Relaxed structures from a DFT study of one impact of a neutral 50 eV Ar atom on bare Si(100), with buckled dimers (p(2×2)); on a line that passes 0.90 Å from Si at the top and 1.96 Å from Si 0.7 Å below the top

They can include metastable forms, forms that only their symmetry keeps from distorting, and reference structures, such as a clean host or a free molecule. Many lattices were held, and may come from another functional. Learned potentials proposed many of the starting structures, and made any amorphous part.

A slab after an impact (32 H and 144 Si atoms), relaxed in r2SCAN with the first 64 atoms held:
176
Lattice="10.8715 10.8715 0 -10.8715 10.8715 0 0 0 25.9" pbc="T T F"
H -1.903 3.509 2
H 3.515 3.532 2.007
H -0.791 4.62 2
H 4.622 4.638 2.007
H -4.622 6.233 2.007
H 0.791 6.251 2
H -3.515 7.339 2.007
H 1.903 7.362 2
H -7.338 8.945 2
H 3.533 8.945 2
H -1.92 8.968 2.007
H 8.951 8.968 2.007
H -6.227 10.056 2
H -0.814 10.074 2.007
H 4.644 10.056 2
H 10.057 10.074 2.007
H -10.057 11.669 2.007
H -4.644 11.687 2
H 0.814 11.669 2.007
H 6.227 11.687 2
H -8.951 12.775 2.007
H -3.533 12.798 2
H 1.92 12.775 2.007
H 7.338 12.798 2
H -1.903 14.381 2
H 3.515 14.404 2.007
H -0.791 15.492 2
H 4.621 15.51 2.007
H -4.622 17.105 2.007
H 0.791 17.123 2
H -3.515 18.211 2.007
H 1.903 18.234 2
Si 0 0 2.928
Si -2.718 2.718 2.928
Si 2.718 2.718 2.928
Si -5.436 5.436 2.928
Si 0 5.436 2.928
Si 5.436 5.436 2.928
Si -8.154 8.154 2.928
Si -2.718 8.154 2.928
Si 2.718 8.154 2.928
Si 8.154 8.154 2.928
Si -5.436 10.872 2.928
Si 0 10.872 2.928
Si 5.436 10.872 2.928
Si -2.718 13.589 2.928
Si 2.718 13.589 2.928
Si 0 16.307 2.928
Si -1.359 1.359 4.287
Si -4.077 4.077 4.287
Si 1.359 4.077 4.287
Si -6.795 6.795 4.287
Si -1.359 6.795 4.287
Si 4.077 6.795 4.287
Si -9.513 9.513 4.287
Si -4.077 9.513 4.287
Si 1.359 9.513 4.287
Si 6.795 9.513 4.287
Si -6.795 12.231 4.287
Si -1.359 12.231 4.287
Si 4.077 12.231 4.287
Si -4.077 14.948 4.287
Si 1.359 14.948 4.287
Si -1.359 17.666 4.287
Si -2.721 5.437 5.623
Si 0.002 8.153 5.624
Si -8.15 10.87 5.624
Si 2.713 10.877 5.623
Si -5.43 13.583 5.624
Si 5.434 13.591 5.623
Si -2.719 16.311 5.622
Si 0 19.022 5.621
Si -0.001 2.719 5.658
Si 2.721 5.432 5.657
Si -5.435 8.153 5.659
Si 5.432 8.158 5.656
Si -2.714 10.867 5.659
Si 8.152 10.871 5.655
Si -0.002 13.592 5.659
Si 2.719 16.305 5.658
Si -1.381 4.098 6.992
Si -4.06 6.772 6.999
Si 1.34 6.81 6.991
Si -6.811 9.53 7
Si -1.337 9.49 7
Si 4.052 9.535 6.99
Si -9.493 12.207 6.991
Si -4.091 12.244 7
Si 1.374 12.213 7
Si 6.773 12.249 6.99
Si -6.769 14.925 6.991
Si 4.095 14.93 7
Si -1.379 14.974 6.992
Si -4.055 17.655 6.987
Si 1.334 17.681 6.991
Si -1.344 20.359 6.986
Si -0.048 5.482 8.345
Si -2.691 8.122 8.348
Si 2.695 8.174 8.34
Si 5.384 10.921 8.343
Si -8.13 13.564 8.341
Si -2.732 13.613 8.342
Si 8.13 13.61 8.34
Si -5.383 16.266 8.335
Si -2.699 19.006 8.348
Si 2.693 19.038 8.34
Si 0.041 21.689 8.336
Si 0.046 10.825 8.358
Si -5.467 10.904 8.359
Si 2.729 13.577 8.356
Si 5.48 16.259 8.357
Si -0.055 16.361 8.352
Si 1.344 4.089 9.581
Si 4.094 6.777 9.578
Si -4.074 9.509 9.614
Si 6.773 9.532 9.585
Si -1.333 12.233 9.603
Si 9.526 12.21 9.578
Si 1.332 14.978 9.603
Si 4.074 17.641 9.603
Si -1.374 6.802 9.815
Si 1.379 9.486 9.813
Si -6.806 12.24 9.801
Si 4.056 12.249 9.804
Si -4.048 14.945 9.794
Si 6.815 14.923 9.813
Si -1.382 17.689 9.819
Si 1.36 20.352 9.793
Si 0.002 2.709 10.901
Si 2.723 5.431 10.902
Si -5.403 8.108 10.923
Si 5.435 8.149 10.905
Si -2.674 10.84 10.923
Si 8.153 10.87 10.906
Si 0.002 13.599 10.927
Si 2.71 16.307 10.93
Si -2.718 5.427 11.218
Si 0.004 8.148 11.216
Si -8.185 10.877 11.175
Si 2.726 10.867 11.203
Si -5.443 13.618 11.176
Si 5.435 13.58 11.205
Si -2.718 16.309 11.222
Si -0.003 19.026 11.223
Si 1.194 1.354 12.441
Si -1.197 4.065 12.438
Si 4.08 4.24 12.443
Si 1.37 6.631 12.438
Si 6.634 6.797 12.446
Si -6.763 9.423 12.385
Si 4.236 9.505 12.443
Si 9.507 9.673 12.447
Si 6.8 12.072 12.444
Si -3.992 12.196 12.392
Si 1.223 12.236 12.436
Si 4.069 15.083 12.438
Si -4.182 6.825 12.462
Si -1.39 9.618 12.459
Si -1.193 14.969 12.473
Si 1.339 17.502 12.476
Si -4.675 10.106 13.104
Si -1.904 12.885 13.144
Si 3.423 18.213 13.146
Si -2.012 2.011 13.171
Si 2.028 3.405 13.161
Si 3.424 7.447 13.172
Si 7.453 8.853 13.171
Si 2.012 14.294 13.157
Si -3.127 8.561 13.642
Si -0.412 11.283 13.848
Si 0.47 4.965 13.87
Si 4.986 5.889 13.891
Si 5.894 10.413 13.878
Si 10.416 11.32 13.89
Si 0.454 15.853 13.919
Si 5.021 16.72 13.852
